Relaxed surfaces of Y6In3O2 (I4/mmm)

Miller indices refer to the conventional cell with roughly a = 4.7 Å, c = 24.8 Å. A slab's termination, or an adsorbate's site, needn't be the most stable one. Unless it was free, the lattice is the bulk crystal's, which may come from another functional.

A (001) slab (3 In, 2 O and 6 Y atoms), relaxed in RPBE:
11
Lattice="4.7482 0 0 0 4.7482 0 0 0 25.0342" pbc="T T F"
Y 0 0 7.789
In 2.374 2.374 8.063
O 0 0 10.023
Y 2.374 0 10.417
Y 0 2.374 10.417
In 2.374 2.374 12.517
Y 2.374 0 14.617
Y 0 2.374 14.617
O 0 0 15.011
In 2.374 2.374 16.972
Y 0 0 17.245

A (001) slab with H added as an adsorbate (1 H, 6 In, 4 O and 12 Y atoms), relaxed in RPBE with the first 12 atoms held:
23
Lattice="4.7482 4.7482 0 -4.7482 4.7482 0 0 0 25.0342" pbc="T T F"
Y 0 0 6.539
Y 0 4.748 6.539
In -2.374 2.374 6.813
In 2.374 2.374 6.813
O 0 0 8.773
O 0 4.748 8.773
Y 0 2.374 9.167
Y -2.374 4.748 9.167
Y 2.374 4.748 9.167
Y 0 7.122 9.167
In -2.374 2.374 11.267
In 2.374 2.374 11.267
Y -0.004 2.373 13.296
Y -2.376 4.745 13.296
Y 2.383 4.765 13.378
Y 0.017 7.131 13.378
O 0.006 4.754 13.736
O 4.739 4.739 13.755
In -2.347 2.401 15.722
In 2.4 2.4 15.668
Y -0.025 4.723 15.942
Y 0.154 0.154 16.01
H 1.56 1.56 17.193

A (001) slab with H added as an adsorbate (1 H, 6 In, 4 O and 12 Y atoms), relaxed in RPBE with the first 12 atoms held:
23
Lattice="4.7482 4.7482 0 -4.7482 4.7482 0 0 0 25.0342" pbc="T T F"
Y 0 0 6.539
Y 0 4.748 6.539
In -2.374 2.374 6.813
In 2.374 2.374 6.813
O 0 0 8.773
O 0 4.748 8.773
Y 0 2.374 9.167
Y -2.374 4.748 9.167
Y 2.374 4.748 9.167
Y 0 7.122 9.167
In -2.374 2.374 11.267
In 2.374 2.374 11.267
Y -0.015 2.374 13.301
Y 2.365 4.731 13.339
Y -2.383 4.765 13.339
Y 0.014 7.122 13.412
O -0.012 0.042 13.766
O -0.012 4.706 13.766
H -0.311 2.374 15.514
In -2.225 7.122 15.795
In 2.177 7.122 15.917
Y 0.001 0.155 16.015
Y 0.001 4.594 16.015

A (001) slab with H added as an adsorbate (1 H, 6 In, 4 O and 12 Y atoms), relaxed in RPBE with the first 12 atoms held:
23
Lattice="4.7482 4.7482 0 -4.7482 4.7482 0 0 0 25.0342" pbc="T T F"
Y 0 0 6.539
Y 0 4.748 6.539
In -2.374 2.374 6.813
In 2.374 2.374 6.813
O 0 0 8.773
O 0 4.748 8.773
Y 0 2.374 9.167
Y -2.374 4.748 9.167
Y 2.374 4.748 9.167
Y 0 7.122 9.167
In -2.374 2.374 11.267
In 2.374 2.374 11.267
Y -0.007 2.374 13.332
Y -2.374 4.741 13.332
Y 2.374 4.755 13.332
Y 0.007 7.122 13.332
O 0 0 13.738
O 0 4.748 13.738
In -2.374 2.374 15.726
In 2.374 2.374 15.664
Y 0 0 15.949
Y 0 4.748 15.949
H 2.374 2.374 17.493

A (001) slab with OH added as an adsorbate (1 H, 6 In, 5 O and 12 Y atoms), relaxed in RPBE with the first 12 atoms held:
24
Lattice="4.7482 4.7482 0 -4.7482 4.7482 0 0 0 25.0342" pbc="T T F"
Y 0 0 6.539
Y 0 4.748 6.539
In -2.374 2.374 6.813
In 2.374 2.374 6.813
O 0 0 8.773
O 0 4.748 8.773
Y 0 2.374 9.167
Y -2.374 4.748 9.167
Y 2.374 4.748 9.167
Y 0 7.122 9.167
In -2.374 2.374 11.267
In 2.374 2.374 11.267
Y -0.001 2.403 13.359
Y -2.345 4.748 13.358
Y 2.344 4.748 13.359
Y -0.001 7.094 13.357
O -0.002 4.749 13.682
O 4.746 4.748 13.755
In -2.372 2.374 15.588
In 2.373 2.376 15.587
Y -4.745 4.747 15.937
Y 0 4.755 16.222
O -0.007 4.76 18.246
H -0.004 4.766 19.208

A (001) slab with N added as an adsorbate (6 In, 1 N, 4 O and 12 Y atoms), relaxed in RPBE with the first 12 atoms held:
23
Lattice="4.7482 4.7482 0 -4.7482 4.7482 0 0 0 25.0342" pbc="T T F"
Y 0 0 6.539
Y 0 4.748 6.539
In -2.374 2.374 6.813
In 2.374 2.374 6.813
O 0 0 8.773
O 0 4.748 8.773
Y 0 2.374 9.167
Y -2.374 4.748 9.167
Y 2.374 4.748 9.167
Y 0 7.122 9.167
In -2.374 2.374 11.267
In 2.374 2.374 11.267
Y -2.374 4.747 13.262
Y 2.374 4.747 13.262
Y 0 7.119 13.419
Y 0 2.372 13.506
O 0 4.768 13.792
O 0 9.471 13.79
N 0 2.37 15.83
In -2.237 7.118 15.764
In 2.237 7.118 15.764
Y 0 0.172 16.063
Y 0 4.568 16.064
